Relaxed structures from a DFT study of W on Ir's site at the 1/2⟨110⟩ 60° dislocation in Ir (Fm-3m)

They can include metastable forms and reference structures, such as a clean host or a free molecule. Learned potentials proposed many of the starting structures, and made any amorphous part.

The defect in the dipole's cell (Ir629W), relaxed in PBEsol with the first 426 atoms held:
630
Lattice="41.2196 0 -0.6772 1.2199 26.5685 0.7014 0 0 8.1259" pbc="T T T"
Ir 22.82 5.698 -0.175
Ir 34.148 7.5 -0.118
Ir 38.822 7.468 -0.115
Ir 29.502 7.641 -0.119
Ir 24.94 7.872 -0.109
Ir 20.484 8.04 -0.073
Ir 35.735 9.694 -0.085
Ir 40.367 9.702 -0.11
Ir 31.114 9.81 -0.072
Ir 26.536 10.019 -0.053
Ir 37.292 11.902 -0.063
Ir 16.011 7.983 0.024
Ir 21.998 10.23 -0.01
Ir 32.693 11.983 -0.032
Ir 28.119 12.183 -0.007
Ir 23.564 12.403 0.025
Ir 17.475 10.246 0.074
Ir 19.005 12.484 0.07
Ir 25.146 14.57 0.064
Ir 15.953 14.682 0.139
Ir 20.551 14.695 0.09
Ir 22.118 16.889 0.12
Ir 12.946 10.178 0.213
Ir 14.444 12.432 0.158
Ir 11.351 14.57 0.23
Ir 23.715 19.074 0.159
Ir 11.497 7.925 0.259
Ir 9.859 12.287 0.304
Ir 8.376 9.992 0.387
Ir 5.27 12.09 0.448
Ir 6.76 14.384 0.36
Ir 3.665 16.476 0.445
Ir 2.274 7.549 0.544
Ir 6.922 7.704 0.468
Ir 3.773 9.811 0.503
Ir 2.172 14.21 0.516
Ir 2.463 0.949 0.604
Ir 3.997 3.19 0.607
Ir 0.762 5.301 0.563
Ir 5.506 5.436 0.586
Ir 0.671 11.952 0.553
Ir 7.292 1.122 0.678
Ir 8.803 3.365 0.669
Ir 10.305 5.602 0.677
Ir 12.145 1.304 0.775
Ir 17.028 1.386 0.948
Ir 13.699 3.519 0.879
Ir 21.9 1.357 1.022
Ir 18.641 3.585 1.041
Ir 23.597 3.489 1.104
Ir 15.245 5.711 1.092
Ir 39.614 5.263 1.228
Ir 25.317 5.599 1.183
Ir 20.22 5.746 1.175
Ir 36.484 7.469 1.239
Ir 41.159 7.496 1.235
Ir 31.819 7.558 1.235
Ir 27.206 7.746 1.238
Ir 18.258 8.008 1.315
Ir 22.705 7.995 1.259
Ir 33.421 9.737 1.276
Ir 38.051 9.682 1.26
Ir 28.818 9.905 1.289
Ir 24.265 10.141 1.319
Ir 34.992 11.925 1.309
Ir 39.591 11.913 1.266
Ir 30.401 12.073 1.334
Ir 41.104 14.159 1.255
Ir 3.972 20.985 1.343
Ir 19.733 10.259 1.379
Ir 25.842 12.299 1.363
Ir 21.284 12.469 1.398
Ir 27.432 14.466 1.405
Ir 22.851 14.649 1.43
Ir 5.482 23.209 1.39
Ir 6.988 25.452 1.382
Ir 13.752 7.978 1.495
Ir 15.216 10.219 1.49
Ir 16.726 12.467 1.462
Ir 13.652 14.636 1.533
Ir 18.251 14.704 1.465
Ir 24.428 16.827 1.468
Ir 15.171 16.891 1.512
Ir 19.802 16.921 1.481
Ir 12.038 19.034 1.535
Ir 16.707 19.131 1.51
Ir 21.382 19.122 1.511
Ir 8.789 21.141 1.481
Ir 13.537 21.285 1.504
Ir 18.272 21.353 1.531
Ir 10.291 23.387 1.456
Ir 15.081 23.522 1.514
Ir 11.82 25.629 1.454
Ir 12.154 12.372 1.579
Ir 9.054 14.484 1.645
Ir 10.546 16.768 1.584
Ir 7.398 18.868 1.626
Ir 23.007 21.306 1.554
Ir 19.867 23.557 1.579
Ir 16.652 25.742 1.564
Ir 21.483 25.749 1.647
Ir 9.222 7.81 1.74
Ir 10.664 10.097 1.656
Ir 7.565 12.187 1.735
Ir 5.95 16.577 1.71
Ir 6.079 9.893 1.807
Ir 4.466 14.286 1.794
Ir 1.602 3.119 1.934
Ir 3.131 5.362 1.928
Ir 4.603 7.618 1.871
Ir 1.461 9.747 1.895
Ir 2.972 12.011 1.86
Ir 4.875 1.031 1.997
Ir 6.399 3.274 1.99
Ir 7.892 5.521 1.958
Ir 9.719 1.218 2.072
Ir 11.224 3.461 2.081
Ir 14.583 1.353 2.225
Ir 19.468 1.397 2.347
Ir 16.165 3.555 2.34
Ir 12.782 5.647 2.277
Ir 21.138 3.581 2.435
Ir 17.706 5.741 2.507
Ir 22.82 5.698 2.534
Ir 34.148 7.5 2.59
Ir 38.822 7.468 2.594
Ir 29.502 7.641 2.589
Ir 24.94 7.872 2.6
Ir 20.484 8.04 2.636
Ir 35.735 9.694 2.624
Ir 40.367 9.702 2.598
Ir 31.114 9.81 2.636
Ir 37.292 11.902 2.645
Ir 16.011 7.983 2.732
Ir 26.536 10.019 2.656
Ir 21.998 10.23 2.698
Ir 32.693 11.983 2.677
Ir 28.119 12.183 2.702
Ir 23.564 12.403 2.733
Ir 4.559 25.355 2.693
Ir 17.475 10.246 2.783
Ir 19.005 12.484 2.778
Ir 25.146 14.57 2.772
Ir 15.953 14.682 2.848
Ir 20.551 14.695 2.799
Ir 17.486 16.921 2.847
Ir 22.118 16.889 2.828
Ir 6.395 21.055 2.807
Ir 11.166 21.22 2.848
Ir 7.888 23.301 2.78
Ir 12.688 23.464 2.837
Ir 9.407 25.544 2.772
Ir 12.946 10.178 2.922
Ir 14.444 12.432 2.867
Ir 11.351 14.57 2.938
Ir 12.857 16.839 2.896
Ir 9.711 18.96 2.923
Ir 14.371 19.093 2.871
Ir 19.045 19.142 2.863
Ir 23.715 19.074 2.867
Ir 15.905 21.333 2.87
Ir 20.639 21.343 2.898
Ir 17.475 23.554 2.904
Ir 14.233 25.7 2.857
Ir 11.497 7.925 2.968
Ir 9.859 12.287 3.013
Ir 8.244 16.68 2.993
Ir 22.258 23.529 2.953
Ir 19.07 25.762 2.969
Ir 8.376 9.992 3.096
Ir 6.76 14.384 3.069
Ir 5.106 18.754 3.079
Ir 6.922 7.704 3.177
Ir 3.773 9.811 3.212
Ir 5.27 12.09 3.156
Ir 2.172 14.21 3.225
Ir 3.665 16.476 3.154
Ir 2.463 0.949 3.312
Ir 3.997 3.19 3.316
Ir 0.762 5.301 3.272
Ir 5.506 5.436 3.295
Ir 2.274 7.549 3.253
Ir 0.671 11.952 3.262
Ir 7.292 1.122 3.386
Ir 8.803 3.365 3.377
Ir 10.305 5.602 3.386
Ir 12.145 1.304 3.484
Ir 13.699 3.519 3.587
Ir 17.028 1.386 3.657
Ir 21.9 1.357 3.731
Ir 18.641 3.585 3.749
Ir 23.597 3.489 3.813
Ir 15.245 5.711 3.801
Ir 39.614 5.263 3.937
Ir 25.317 5.599 3.892
Ir 20.22 5.746 3.883
Ir 36.484 7.469 3.947
Ir 41.159 7.496 3.944
Ir 31.819 7.558 3.943
Ir 27.206 7.746 3.947
Ir 18.258 8.008 4.023
Ir 22.705 7.995 3.968
Ir 33.421 9.737 3.985
Ir 38.051 9.682 3.968
Ir 28.818 9.905 3.998
Ir 24.265 10.141 4.028
Ir 34.992 11.925 4.018
Ir 39.591 11.913 3.974
Ir 30.401 12.073 4.043
Ir 41.104 14.159 3.963
Ir 19.733 10.259 4.088
Ir 25.842 12.299 4.071
Ir 21.284 12.469 4.106
Ir 27.432 14.466 4.114
Ir 22.851 14.649 4.139
Ir 3.972 20.985 4.051
Ir 5.482 23.209 4.098
Ir 6.988 25.452 4.091
Ir 13.752 7.978 4.203
Ir 15.216 10.219 4.199
Ir 16.726 12.467 4.17
Ir 13.652 14.636 4.241
Ir 18.251 14.704 4.174
Ir 24.428 16.827 4.177
Ir 15.171 16.891 4.221
Ir 19.802 16.921 4.19
Ir 12.038 19.034 4.244
Ir 16.707 19.132 4.218
Ir 21.382 19.122 4.219
Ir 8.789 21.141 4.19
Ir 13.537 21.285 4.213
Ir 18.272 21.353 4.239
Ir 10.291 23.387 4.164
Ir 15.081 23.522 4.222
Ir 11.82 25.629 4.163
Ir 12.154 12.372 4.288
Ir 10.546 16.768 4.292
Ir 7.398 18.868 4.335
Ir 23.007 21.306 4.263
Ir 19.867 23.557 4.287
Ir 16.652 25.742 4.273
Ir 9.222 7.81 4.449
Ir 10.664 10.097 4.365
Ir 7.565 12.187 4.444
Ir 9.054 14.484 4.353
Ir 5.95 16.577 4.419
Ir 21.483 25.749 4.355
Ir 6.079 9.893 4.516
Ir 4.466 14.286 4.503
Ir 1.602 3.119 4.642
Ir 3.131 5.362 4.637
Ir 4.603 7.618 4.579
Ir 1.461 9.747 4.604
Ir 2.972 12.011 4.569
Ir 4.875 1.031 4.705
Ir 6.399 3.274 4.699
Ir 7.892 5.521 4.667
Ir 9.719 1.218 4.78
Ir 11.224 3.461 4.79
Ir 14.583 1.353 4.933
Ir 16.165 3.555 5.048
Ir 12.782 5.647 4.985
Ir 19.468 1.397 5.056
Ir 21.138 3.581 5.144
Ir 17.706 5.741 5.216
Ir 22.82 5.698 5.243
Ir 34.148 7.5 5.299
Ir 38.822 7.468 5.302
Ir 29.502 7.641 5.298
Ir 24.94 7.872 5.308
Ir 20.484 8.04 5.344
Ir 35.735 9.694 5.333
Ir 40.367 9.702 5.307
Ir 31.114 9.81 5.345
Ir 16.011 7.983 5.441
Ir 26.536 10.019 5.365
Ir 21.998 10.23 5.407
Ir 37.292 11.902 5.354
Ir 32.693 11.983 5.385
Ir 28.119 12.183 5.411
Ir 23.564 12.403 5.442
Ir 4.559 25.355 5.402
Ir 17.475 10.246 5.492
Ir 19.005 12.484 5.487
Ir 25.146 14.57 5.481
Ir 20.551 14.695 5.508
Ir 22.118 16.889 5.537
Ir 6.395 21.055 5.516
Ir 7.888 23.301 5.489
Ir 12.688 23.464 5.546
Ir 9.407 25.544 5.481
Ir 12.946 10.178 5.63
Ir 14.444 12.432 5.576
Ir 11.351 14.57 5.647
Ir 15.953 14.682 5.556
Ir 12.857 16.839 5.605
Ir 17.486 16.921 5.556
Ir 9.711 18.96 5.631
Ir 14.371 19.093 5.58
Ir 19.045 19.142 5.572
Ir 23.715 19.074 5.576
Ir 11.166 21.22 5.557
Ir 15.905 21.333 5.579
Ir 20.639 21.343 5.607
Ir 17.475 23.554 5.613
Ir 14.233 25.7 5.565
Ir 11.497 7.925 5.676
Ir 9.859 12.287 5.722
Ir 8.244 16.68 5.702
Ir 22.258 23.529 5.662
Ir 19.07 25.762 5.678
Ir 8.376 9.992 5.804
Ir 6.76 14.384 5.778
Ir 5.106 18.754 5.788
Ir 6.922 7.704 5.885
Ir 3.773 9.811 5.921
Ir 5.27 12.09 5.865
Ir 2.172 14.21 5.933
Ir 3.665 16.476 5.862
Ir 2.463 0.949 6.021
Ir 3.997 3.19 6.024
Ir 0.762 5.301 5.981
Ir 5.506 5.436 6.003
Ir 2.274 7.549 5.961
Ir 0.671 11.952 5.971
Ir 7.292 1.122 6.095
Ir 8.803 3.365 6.086
Ir 10.305 5.602 6.094
Ir 12.145 1.304 6.192
Ir 13.699 3.519 6.296
Ir 17.028 1.386 6.366
Ir 21.9 1.357 6.439
Ir 23.597 3.489 6.521
Ir 18.641 3.585 6.458
Ir 15.245 5.711 6.509
Ir 39.614 5.263 6.645
Ir 25.317 5.599 6.6
Ir 20.22 5.746 6.592
Ir 36.484 7.469 6.656
Ir 41.159 7.496 6.652
Ir 31.819 7.558 6.652
Ir 27.206 7.746 6.655
Ir 18.258 8.008 6.732
Ir 22.705 7.995 6.677
Ir 33.421 9.737 6.694
Ir 38.051 9.682 6.677
Ir 28.818 9.905 6.707
Ir 24.265 10.141 6.737
Ir 34.992 11.925 6.726
Ir 39.591 11.913 6.683
Ir 41.104 14.159 6.672
Ir 19.733 10.259 6.796
Ir 30.401 12.073 6.752
Ir 25.842 12.299 6.78
Ir 21.284 12.469 6.815
Ir 27.432 14.466 6.823
Ir 22.851 14.649 6.848
Ir 3.972 20.985 6.76
Ir 5.482 23.209 6.807
Ir 6.988 25.452 6.799
Ir 13.752 7.978 6.912
Ir 15.216 10.219 6.908
Ir 16.726 12.467 6.879
Ir 18.251 14.704 6.882
Ir 24.428 16.827 6.886
Ir 15.171 16.891 6.929
Ir 19.802 16.921 6.899
Ir 16.707 19.132 6.927
Ir 21.382 19.122 6.928
Ir 8.789 21.141 6.899
Ir 13.537 21.285 6.922
Ir 18.272 21.353 6.948
Ir 10.291 23.387 6.873
Ir 15.081 23.522 6.931
Ir 11.82 25.629 6.871
Ir 12.154 12.372 6.997
Ir 13.652 14.636 6.95
Ir 10.546 16.768 7.001
Ir 7.398 18.868 7.043
Ir 12.038 19.034 6.952
Ir 23.007 21.306 6.971
Ir 19.867 23.557 6.996
Ir 16.652 25.742 6.982
Ir 10.664 10.097 7.074
Ir 9.054 14.484 7.062
Ir 5.95 16.577 7.128
Ir 21.483 25.749 7.064
Ir 9.222 7.81 7.158
Ir 6.079 9.893 7.224
Ir 7.565 12.187 7.153
Ir 4.466 14.286 7.211
Ir 3.131 5.362 7.346
Ir 4.603 7.618 7.288
Ir 1.461 9.747 7.313
Ir 2.972 12.011 7.277
Ir 4.875 1.031 7.414
Ir 1.602 3.119 7.351
Ir 6.399 3.274 7.407
Ir 7.892 5.521 7.376
Ir 9.719 1.218 7.489
Ir 11.224 3.461 7.498
Ir 14.583 1.353 7.642
Ir 12.782 5.647 7.694
Ir 19.468 1.397 7.765
Ir 16.165 3.555 7.757
Ir 21.138 3.581 7.852
Ir 17.706 5.741 7.925
Ir 4.559 25.355 8.11
Ir 6.395 21.055 8.225
Ir 7.888 23.301 8.198
Ir 9.407 25.544 8.19
Ir 12.857 16.839 8.313
Ir 17.486 16.921 8.265
Ir 9.711 18.96 8.34
Ir 14.371 19.093 8.289
Ir 19.045 19.142 8.28
Ir 11.166 21.22 8.266
Ir 15.905 21.333 8.287
Ir 20.639 21.343 8.316
Ir 12.688 23.464 8.254
Ir 17.475 23.554 8.321
Ir 14.233 25.7 8.274
Ir 8.244 16.68 8.411
Ir 22.258 23.529 8.371
Ir 19.07 25.762 8.387
Ir 5.106 18.754 8.497
Ir 34.021 0.873 -0.259
Ir 29.197 1.035 -0.291
Ir 24.336 1.26 -0.313
Ir 38.853 0.856 -0.185
Ir 35.644 3.058 -0.189
Ir 30.854 3.171 -0.223
Ir 26.028 3.374 -0.239
Ir 32.511 5.323 -0.162
Ir 27.738 5.491 -0.17
Ir 40.43 3.07 -0.129
Ir 37.247 5.255 -0.141
Ir 38.822 14.134 -0.053
Ir 40.337 16.378 -0.075
Ir 41.802 18.624 -0.059
Ir 34.265 14.156 0.002
Ir 29.708 14.347 0.037
Ir 35.818 16.356 0.027
Ir 31.283 16.506 0.081
Ir 26.725 16.74 0.108
Ir 32.852 18.645 0.137
Ir 37.299 18.596 0.097
Ir 28.335 18.901 0.158
Ir 35.281 20.865 0.21
Ir 30.188 21.05 0.208
Ir 25.384 21.24 0.206
Ir 40.247 20.886 0.278
Ir 36.814 23.026 0.331
Ir 31.94 23.15 0.272
Ir 27.057 23.379 0.268
Ir 28.74 25.494 0.337
Ir 23.894 25.694 0.314
Ir 38.467 25.21 0.433
Ir 33.606 25.274 0.361
Ir 41.796 23.074 0.476
Ir 36.432 0.843 1.122
Ir 31.603 0.955 1.089
Ir 26.767 1.149 1.052
Ir 33.254 3.099 1.145
Ir 28.447 3.263 1.123
Ir 38.034 3.048 1.19
Ir 34.881 5.275 1.201
Ir 30.132 5.395 1.188
Ir 36.545 14.126 1.334
Ir 38.078 16.359 1.336
Ir 2.136 25.281 1.274
Ir 31.984 14.235 1.374
Ir 33.55 16.395 1.413
Ir 39.543 18.622 1.399
Ir 29.011 16.631 1.451
Ir 35.072 18.563 1.482
Ir 30.613 18.785 1.505
Ir 26.033 19 1.514
Ir 32.63 20.93 1.575
Ir 37.787 20.879 1.589
Ir 27.773 21.15 1.563
Ir 34.346 23.033 1.619
Ir 29.45 23.274 1.64
Ir 24.655 23.467 1.615
Ir 36.031 25.216 1.75
Ir 31.17 25.377 1.704
Ir 26.309 25.605 1.681
Ir 39.363 23.043 1.759
Ir 0.053 0.89 1.907
Ir 1.385 16.409 1.886
Ir 2.838 18.653 1.85
Ir 40.919 25.246 1.853
Ir 34.017 0.869 2.45
Ir 29.189 1.037 2.418
Ir 24.336 1.26 2.395
Ir 1.494 20.935 2.439
Ir 38.854 0.856 2.523
Ir 35.643 3.056 2.518
Ir 30.856 3.167 2.488
Ir 26.027 3.373 2.469
Ir 32.51 5.324 2.547
Ir 27.736 5.492 2.538
Ir 40.43 3.07 2.579
Ir 37.247 5.254 2.568
Ir 40.337 16.379 2.634
Ir 41.803 18.622 2.649
Ir 38.823 14.134 2.655
Ir 34.264 14.157 2.712
Ir 29.708 14.349 2.744
Ir 35.818 16.354 2.737
Ir 3.048 23.118 2.667
Ir 31.284 16.507 2.789
Ir 26.725 16.74 2.816
Ir 37.299 18.598 2.801
Ir 32.853 18.645 2.85
Ir 28.336 18.9 2.866
Ir 35.259 20.874 2.93
Ir 30.182 21.051 2.92
Ir 25.383 21.239 2.915
Ir 40.26 20.878 2.99
Ir 36.856 23.023 3.047
Ir 31.898 23.154 2.995
Ir 27.054 23.379 2.979
Ir 28.733 25.499 3.046
Ir 23.892 25.696 3.022
Ir 38.469 25.212 3.141
Ir 33.598 25.265 3.072
Ir 41.8 23.075 3.186
Ir 36.434 0.845 3.834
Ir 31.603 0.953 3.78
Ir 26.767 1.149 3.762
Ir 28.447 3.264 3.833
Ir 38.035 3.049 3.898
Ir 33.253 3.099 3.854
Ir 34.88 5.275 3.91
Ir 30.131 5.396 3.894
Ir 36.544 14.125 4.042
Ir 38.078 16.359 4.046
Ir 2.138 25.282 3.983
Ir 31.984 14.236 4.084
Ir 33.55 16.395 4.122
Ir 39.543 18.618 4.105
Ir 29.011 16.631 4.159
Ir 35.073 18.562 4.175
Ir 30.612 18.785 4.217
Ir 26.033 19 4.222
Ir 32.654 20.935 4.268
Ir 37.79 20.873 4.297
Ir 27.772 21.149 4.273
Ir 29.449 23.272 4.332
Ir 24.656 23.467 4.321
Ir 34.361 23.048 4.41
Ir 39.362 23.044 4.45
Ir 36.036 25.221 4.449
Ir 31.168 25.376 4.41
Ir 26.31 25.605 4.392
Ir 0.053 0.89 4.615
Ir 1.384 16.41 4.595
Ir 2.838 18.653 4.559
Ir 40.92 25.246 4.562
Ir 29.197 1.036 5.127
Ir 24.337 1.26 5.104
Ir 1.492 20.936 5.149
Ir 34.022 0.877 5.159
Ir 38.855 0.857 5.231
Ir 35.644 3.058 5.226
Ir 30.854 3.17 5.198
Ir 26.028 3.374 5.178
Ir 27.738 5.491 5.247
Ir 40.431 3.07 5.287
Ir 32.51 5.323 5.256
Ir 37.248 5.255 5.277
Ir 40.337 16.378 5.342
Ir 38.823 14.134 5.363
Ir 34.265 14.155 5.421
Ir 35.818 16.354 5.446
Ir 41.802 18.624 5.359
Ir 3.049 23.118 5.375
Ir 29.708 14.349 5.453
Ir 31.283 16.507 5.498
Ir 26.725 16.739 5.525
Ir 37.3 18.594 5.508
Ir 32.853 18.648 5.562
Ir 28.335 18.9 5.574
Ir 35.286 20.867 5.635
Ir 30.192 21.05 5.632
Ir 25.382 21.24 5.624
Ir 40.249 20.883 5.698
Ir 31.929 23.152 5.709
Ir 27.055 23.379 5.688
Ir 23.894 25.694 5.731
Ir 36.817 23.028 5.769
Ir 38.473 25.214 5.849
Ir 33.608 25.272 5.793
Ir 28.74 25.493 5.755
Ir 41.788 23.074 5.896
Ir 31.615 0.939 6.496
Ir 36.451 0.862 6.544
Ir 26.768 1.148 6.47
Ir 28.448 3.263 6.541
Ir 38.036 3.049 6.607
Ir 33.253 3.096 6.563
Ir 34.88 5.274 6.619
Ir 30.131 5.398 6.604
Ir 2.132 25.28 6.692
Ir 36.545 14.124 6.752
Ir 31.984 14.237 6.792
Ir 33.552 16.402 6.83
Ir 38.078 16.356 6.754
Ir 39.542 18.619 6.816
Ir 29.009 16.626 6.868
Ir 35.076 18.575 6.892
Ir 30.603 18.769 6.921
Ir 26.035 19.001 6.931
Ir 32.686 20.945 6.986
Ir 37.784 20.863 7.002
Ir 27.779 21.152 6.981
Ir 29.484 23.271 7.048
Ir 24.651 23.467 7.031
W 34.364 23.018 7.077
Ir 31.165 25.381 7.121
Ir 26.311 25.603 7.1
Ir 39.314 23.044 7.167
Ir 36.021 25.217 7.162
Ir 0.051 0.888 7.324
Ir 1.384 16.41 7.304
Ir 2.838 18.653 7.267
Ir 40.906 25.24 7.27
Ir 1.488 20.937 7.856
Ir 3.052 23.118 8.084
